Relaxed structures: P42/mnm MgF2(101) on Pnma Cs2S(101)

3 cells of MgF2(101) on 1 of Cs2S(101), with [10-1] along [010]; the film is strained by −2.4% and −2.6% in the plane and +2.1% along its normal. The learned potential PET-MAD placed the film on the substrate, for up to three pairs of terminations. DFT then relaxed up to 6 Å on each side of the interface, with the rest of the substrate held and the rest of the film rigid, and the same atoms of each slab alone.

The interface (24 Cs, 96 F, 48 Mg and 12 S atoms), relaxed in r2SCAN+rVV10:
180
Lattice="5.354 0 0 0 13.4236 0 0 0 53.76" pbc="T T F"
Cs 4.005 7.975 6.516
Cs 1.339 12.858 7.895
S 4.015 10.863 8.038
Cs 4.006 2.938 8.861
S 4.016 6.246 9.244
Cs 1.337 8.977 9.305
S 1.331 1.756 10.816
Cs 4.018 12.289 11.11
Cs 1.339 5.295 11.255
Cs 4.02 8.243 11.991
S 1.339 10.292 12.453
Cs 4.016 2.684 12.92
Cs 1.339 13.346 13.911
S 4.016 5.737 14.377
Cs 1.339 7.811 14.868
Cs 4.016 10.779 15.38
Cs 1.339 3.79 15.721
S 4.016 0.825 15.841
S 1.339 9.861 17.56
Cs 4.016 6.896 17.681
Cs 1.339 13.331 18.021
Cs 4.016 2.875 18.533
S 1.339 4.949 19.024
Cs 4.016 10.764 19.49
Cs 1.339 8.003 20.482
S 4.087 0.364 20.966
Cs 1.392 2.438 21.49
Cs 3.973 5.464 21.665
Cs 1.426 11.951 22.282
S 3.997 8.909 22.451
S 1.216 4.801 23.788
Cs 1.313 8.011 24.545
Cs 4.214 1.573 24.562
Cs 4.11 11.145 24.961
Cs 3.879 4.955 25.641
S 1.472 13.155 25.605
F 2.765 2.51 27.4
F 0.057 2.017 27.517
F 0.121 6.523 27.518
F 2.76 6.921 27.563
F 0.071 10.599 27.571
F 2.901 11.069 27.622
Mg 1.629 0.918 27.774
Mg 4.361 12.077 28.329
Mg 1.554 5.64 28.438
Mg 4.203 3.043 28.492
Mg 4.269 7.642 28.497
Mg 1.603 10.055 28.505
F 3.259 0.163 28.933
F 3.164 4.64 29.049
F 0.59 13.012 29.028
F 0.428 4.202 29.106
F 0.528 8.567 29.183
F 3.162 9.019 29.232
F 1.719 1.888 30.052
F 1.765 6.388 30.212
F 4.447 6.768 30.203
F 4.389 11.314 30.159
F 4.363 2.377 30.258
F 1.704 10.837 30.251
Mg 3.209 0.966 30.86
Mg 0.634 3.204 30.915
Mg 0.582 12.257 30.915
Mg 3.303 5.414 30.954
Mg 0.613 7.723 31
Mg 3.279 9.967 30.992
F 4.793 0.133 31.713
F 2.167 4.097 31.733
F 2.145 13.058 31.735
F 4.866 4.575 31.753
F 2.153 8.608 31.784
F 4.822 9.06 31.759
F 3.303 1.856 32.731
F 0.654 2.342 32.727
F 3.324 6.341 32.727
F 0.63 11.319 32.729
F 0.647 6.827 32.754
F 3.328 10.83 32.756
Mg 4.878 0.993 33.543
Mg 2.201 3.23 33.543
Mg 4.878 5.467 33.543
Mg 2.201 7.704 33.543
Mg 4.878 9.942 33.543
Mg 2.201 12.179 33.543
F 1.082 0.106 34.343
F 3.756 4.115 34.341
F 1.082 4.581 34.343
F 3.756 8.589 34.341
F 1.082 9.055 34.343
F 3.756 13.064 34.341
F 4.946 1.879 35.322
F 2.271 2.345 35.324
F 4.946 6.353 35.322
F 2.271 6.819 35.324
F 4.946 10.828 35.322
F 2.271 11.294 35.324
Mg 1.149 0.993 36.121
Mg 3.826 3.23 36.122
Mg 1.149 5.467 36.121
Mg 3.826 7.704 36.122
Mg 1.149 9.942 36.121
Mg 3.826 12.179 36.122
F 2.706 0.106 36.921
F 0.027 4.115 36.92
F 2.706 4.581 36.921
F 0.027 8.589 36.92
F 2.706 9.055 36.921
F 0.027 13.064 36.92
F 1.216 1.879 37.9
F 3.895 2.345 37.902
F 1.216 6.353 37.9
F 3.895 6.819 37.902
F 1.216 10.828 37.9
F 3.895 11.294 37.902
Mg 2.773 0.993 38.7
Mg 0.096 3.23 38.7
Mg 2.773 5.467 38.7
Mg 0.096 7.704 38.7
Mg 2.773 9.942 38.7
Mg 0.096 12.179 38.7
F 4.331 0.106 39.5
F 1.651 4.115 39.498
F 4.331 4.581 39.5
F 1.651 8.589 39.498
F 4.331 9.055 39.5
F 1.651 13.064 39.498
F 2.84 1.879 40.479
F 0.165 2.345 40.48
F 2.84 6.353 40.479
F 0.165 6.819 40.48
F 2.84 10.828 40.479
F 0.165 11.294 40.48
Mg 4.397 0.993 41.278
Mg 1.72 3.23 41.278
Mg 4.397 5.467 41.278
Mg 1.72 7.704 41.278
Mg 4.397 9.942 41.278
Mg 1.72 12.179 41.278
F 0.601 0.106 42.078
F 3.275 4.115 42.077
F 0.601 4.581 42.078
F 3.275 8.589 42.077
F 0.601 9.055 42.078
F 3.275 13.064 42.077
F 4.44 1.864 43.07
F 1.76 2.36 43.071
F 4.44 6.338 43.07
F 1.76 6.834 43.071
F 4.44 10.813 43.07
F 1.76 11.309 43.071
Mg 0.649 1.01 43.869
Mg 3.326 3.211 43.868
Mg 0.649 5.484 43.869
Mg 3.326 7.685 43.868
Mg 0.649 9.959 43.869
Mg 3.326 12.16 43.868
F 2.227 0.129 44.61
F 4.904 4.09 44.609
F 2.227 4.603 44.61
F 4.904 8.564 44.609
F 2.227 9.078 44.61
F 4.904 13.039 44.609
F 0.696 1.836 45.727
F 3.373 2.381 45.726
F 0.696 6.311 45.727
F 3.373 6.856 45.726
F 0.696 10.785 45.727
F 3.373 11.33 45.726
Mg 2.311 0.867 46.422
Mg 4.986 3.35 46.424
Mg 2.311 5.342 46.422
Mg 4.986 7.824 46.424
Mg 2.311 9.816 46.422
Mg 4.986 12.299 46.424
F 3.856 0.168 47.239
F 1.175 4.055 47.239
F 3.856 4.643 47.239
F 1.175 8.53 47.239
F 3.856 9.117 47.239
F 1.175 13.004 47.239

The strained slab of P42/mnm MgF2(101) alone (96 F and 48 Mg atoms), relaxed in r2SCAN+rVV10:
144
Lattice="5.354 0 0 0 13.4236 0 0 0 33.6" pbc="T T F"
F 0.038 1.776 6.978
F 2.715 2.4 6.979
F 0.038 6.25 6.979
F 2.715 6.875 6.978
F 0.038 10.725 6.978
F 2.715 11.349 6.979
Mg 1.598 1.09 7.777
Mg 4.275 3.086 7.777
Mg 1.598 5.564 7.777
Mg 4.275 7.56 7.777
Mg 1.598 10.039 7.777
Mg 4.275 12.035 7.777
F 3.222 0.132 8.474
F 0.544 4.043 8.475
F 3.222 4.607 8.475
F 0.545 8.517 8.474
F 3.221 9.082 8.474
F 0.544 12.992 8.475
F 1.677 1.815 9.597
F 4.354 2.36 9.597
F 1.677 6.289 9.597
F 4.354 6.835 9.597
F 1.677 10.764 9.597
F 4.354 11.309 9.597
Mg 3.267 0.95 10.332
Mg 0.59 3.225 10.332
Mg 3.267 5.425 10.332
Mg 0.59 7.699 10.332
Mg 3.267 9.899 10.332
Mg 0.59 12.174 10.332
F 4.841 0.111 11.128
F 2.164 4.063 11.128
F 4.841 4.586 11.128
F 2.165 8.537 11.128
F 4.841 9.06 11.128
F 2.165 13.012 11.128
F 3.302 1.828 12.135
F 0.625 2.346 12.135
F 3.302 6.303 12.135
F 0.625 6.82 12.135
F 3.302 10.777 12.135
F 0.625 11.295 12.135
Mg 4.873 0.969 12.931
Mg 2.196 3.206 12.931
Mg 4.873 5.443 12.931
Mg 2.196 7.68 12.931
Mg 4.873 9.918 12.931
Mg 2.196 12.155 12.931
F 1.077 0.082 13.731
F 3.751 4.091 13.73
F 1.077 4.557 13.731
F 3.751 8.565 13.73
F 1.077 9.031 13.731
F 3.751 13.04 13.73
F 4.941 1.855 14.71
F 2.265 2.321 14.712
F 4.941 6.329 14.71
F 2.265 6.795 14.712
F 4.941 10.804 14.71
F 2.265 11.27 14.712
Mg 1.143 0.969 15.509
Mg 3.821 3.206 15.51
Mg 1.143 5.443 15.509
Mg 3.821 7.68 15.51
Mg 1.143 9.918 15.509
Mg 3.821 12.155 15.51
F 2.701 0.082 16.31
F 0.022 4.091 16.308
F 2.701 4.557 16.31
F 0.022 8.565 16.308
F 2.701 9.031 16.31
F 0.022 13.04 16.308
F 1.211 1.855 17.288
F 3.89 2.321 17.29
F 1.211 6.329 17.288
F 3.89 6.795 17.29
F 1.211 10.804 17.288
F 3.89 11.27 17.29
Mg 2.768 0.969 18.088
Mg 0.091 3.206 18.088
Mg 2.768 5.443 18.088
Mg 0.091 7.68 18.088
Mg 2.768 9.918 18.088
Mg 0.091 12.155 18.088
F 4.326 0.082 18.888
F 1.646 4.091 18.887
F 4.326 4.557 18.888
F 1.646 8.565 18.887
F 4.326 9.031 18.888
F 1.646 13.04 18.887
F 2.835 1.855 19.867
F 0.16 2.321 19.869
F 2.835 6.329 19.867
F 0.16 6.795 19.869
F 2.835 10.804 19.867
F 0.16 11.27 19.869
Mg 4.392 0.969 20.666
Mg 1.715 3.206 20.667
Mg 4.392 5.443 20.666
Mg 1.715 7.68 20.667
Mg 4.392 9.918 20.666
Mg 1.715 12.155 20.667
F 0.596 0.082 21.467
F 3.27 4.091 21.465
F 0.596 4.557 21.467
F 3.27 8.565 21.465
F 0.596 9.031 21.467
F 3.27 13.04 21.465
F 4.435 1.84 22.458
F 1.755 2.336 22.459
F 4.435 6.314 22.458
F 1.755 6.81 22.459
F 4.435 10.789 22.458
F 1.755 11.284 22.459
Mg 0.644 0.986 23.257
Mg 3.321 3.187 23.256
Mg 0.644 5.46 23.257
Mg 3.321 7.661 23.256
Mg 0.644 9.935 23.257
Mg 3.321 12.136 23.256
F 2.221 0.105 23.998
F 4.899 4.066 23.998
F 2.221 4.579 23.998
F 4.899 8.54 23.998
F 2.221 9.054 23.998
F 4.899 13.015 23.998
F 0.691 1.812 25.115
F 3.368 2.357 25.114
F 0.691 6.287 25.115
F 3.368 6.832 25.114
F 0.691 10.761 25.115
F 3.368 11.306 25.114
Mg 2.306 0.843 25.811
Mg 4.981 3.326 25.812
Mg 2.306 5.318 25.811
Mg 4.981 7.8 25.812
Mg 2.306 9.793 25.811
Mg 4.981 12.275 25.812
F 3.851 0.144 26.628
F 1.17 4.031 26.628
F 3.851 4.619 26.628
F 1.17 8.506 26.628
F 3.851 9.093 26.628
F 1.17 12.98 26.628

The interface (24 Cs, 96 F, 48 Mg and 12 S atoms), relaxed in r2SCAN+rVV10:
180
Lattice="5.354 0 0 0 13.4236 0 0 0 57.6" pbc="T T F"
Cs 3.983 7.417 6.934
S 1.305 6.746 8.816
Cs 4.017 3.935 9.122
Cs 4.015 13.295 9.861
S 1.328 2.057 10.478
Cs 4.008 8.142 10.878
Cs 1.34 5.18 11.908
S 4.013 11.073 12.474
Cs 1.338 13.075 12.888
Cs 4.019 2.621 13.403
Cs 1.339 9.133 13.716
S 4.016 6.168 13.836
S 1.339 1.781 15.556
Cs 4.016 12.239 15.676
Cs 1.339 5.251 16.017
Cs 4.016 8.218 16.529
S 1.339 10.292 17.019
Cs 4.016 2.684 17.486
Cs 1.339 13.346 18.477
S 4.016 5.737 18.944
Cs 1.339 7.811 19.434
Cs 4.016 10.779 19.946
Cs 1.339 3.79 20.287
S 4.016 0.825 20.407
S 1.339 9.861 22.127
Cs 3.975 6.869 22.224
Cs 1.327 13.394 22.574
Cs 4.033 2.916 23.135
S 1.34 4.92 23.496
Cs 4.041 10.881 24.083
Cs 1.197 7.892 24.975
S 4.221 0.559 25.663
Cs 1.472 2.749 26.16
S 3.722 9.196 27.081
Cs 1.718 12.158 27.083
Cs 1.032 8.474 28.73
F 0.064 1.962 30.98
F 2.729 2.614 30.969
F 0.078 6.449 30.988
F 2.741 7.028 30.994
F 0.089 10.939 30.964
F 2.734 11.591 30.988
Mg 1.633 1.288 31.776
Mg 4.298 3.266 31.781
Mg 1.624 5.73 31.806
Mg 4.292 7.772 31.765
Mg 1.637 10.279 31.804
Mg 4.319 12.255 31.752
F 3.265 0.347 32.479
F 0.564 4.229 32.483
F 3.25 4.788 32.498
F 0.573 8.731 32.461
F 3.243 9.286 32.475
F 0.588 13.189 32.481
F 1.707 2.016 33.599
F 4.385 2.557 33.608
F 1.705 6.487 33.607
F 4.384 7.042 33.589
F 1.71 10.969 33.622
F 4.388 11.51 33.58
Mg 3.295 1.151 34.341
Mg 0.62 3.421 34.344
Mg 3.303 5.629 34.342
Mg 0.624 7.906 34.33
Mg 3.307 10.105 34.338
Mg 0.615 12.379 34.341
F 4.867 0.312 35.138
F 2.196 4.266 35.136
F 4.877 4.79 35.135
F 2.201 8.74 35.13
F 4.88 9.268 35.13
F 2.19 13.217 35.137
F 3.334 2.032 36.143
F 0.659 2.547 36.144
F 3.337 6.508 36.142
F 0.658 7.027 36.139
F 3.338 10.984 36.139
F 0.657 11.499 36.144
Mg 4.907 1.173 36.939
Mg 2.23 3.41 36.94
Mg 4.907 5.647 36.939
Mg 2.23 7.885 36.94
Mg 4.907 10.122 36.939
Mg 2.23 12.359 36.94
F 1.111 0.287 37.74
F 3.785 4.295 37.738
F 1.111 4.761 37.74
F 3.785 8.77 37.738
F 1.111 9.236 37.74
F 3.785 13.244 37.738
F 4.974 2.059 38.718
F 2.299 2.525 38.72
F 4.974 6.534 38.718
F 2.299 7 38.72
F 4.974 11.008 38.718
F 2.299 11.474 38.72
Mg 1.177 1.173 39.518
Mg 3.855 3.41 39.518
Mg 1.177 5.647 39.518
Mg 3.855 7.885 39.518
Mg 1.177 10.122 39.518
Mg 3.855 12.359 39.518
F 2.735 0.287 40.318
F 0.056 4.295 40.316
F 2.735 4.761 40.318
F 0.056 8.77 40.316
F 2.735 9.236 40.318
F 0.056 13.244 40.316
F 1.245 2.059 41.297
F 3.924 2.525 41.299
F 1.245 6.534 41.297
F 3.924 7 41.299
F 1.245 11.008 41.297
F 3.924 11.474 41.299
Mg 2.802 1.173 42.096
Mg 0.125 3.41 42.097
Mg 2.802 5.647 42.096
Mg 0.125 7.885 42.097
Mg 2.802 10.122 42.096
Mg 0.125 12.359 42.097
F 4.359 0.287 42.897
F 1.68 4.295 42.895
F 4.359 4.761 42.897
F 1.68 8.77 42.895
F 4.359 9.236 42.897
F 1.68 13.244 42.895
F 2.869 2.059 43.875
F 0.194 2.525 43.877
F 2.869 6.534 43.875
F 0.194 7 43.877
F 2.869 11.008 43.875
F 0.194 11.474 43.877
Mg 4.426 1.173 44.675
Mg 1.749 3.41 44.675
Mg 4.426 5.647 44.675
Mg 1.749 7.885 44.675
Mg 4.426 10.122 44.675
Mg 1.749 12.359 44.675
F 0.63 0.287 45.475
F 3.304 4.295 45.473
F 0.63 4.761 45.475
F 3.304 8.77 45.473
F 0.63 9.236 45.475
F 3.304 13.244 45.473
F 4.469 2.044 46.467
F 1.789 2.54 46.468
F 4.469 6.519 46.467
F 1.789 7.014 46.468
F 4.469 10.993 46.467
F 1.789 11.489 46.468
Mg 0.678 1.19 47.266
Mg 3.355 3.391 47.264
Mg 0.678 5.665 47.266
Mg 3.355 7.866 47.264
Mg 0.678 10.139 47.266
Mg 3.355 12.34 47.264
F 2.255 0.309 48.007
F 4.933 4.27 48.006
F 2.255 4.784 48.007
F 4.933 8.745 48.006
F 2.255 9.258 48.007
F 4.933 13.219 48.006
F 0.725 2.017 49.123
F 3.402 2.562 49.122
F 0.725 6.491 49.123
F 3.402 7.036 49.122
F 0.725 10.966 49.123
F 3.402 11.511 49.122
Mg 2.34 1.048 49.819
Mg 5.015 3.53 49.82
Mg 2.34 5.522 49.819
Mg 5.015 8.005 49.82
Mg 2.34 9.997 49.819
Mg 5.015 12.479 49.82
F 3.885 0.349 50.636
F 1.204 4.236 50.636
F 3.885 4.823 50.636
F 1.204 8.71 50.636
F 3.885 9.298 50.636
F 1.204 13.184 50.636
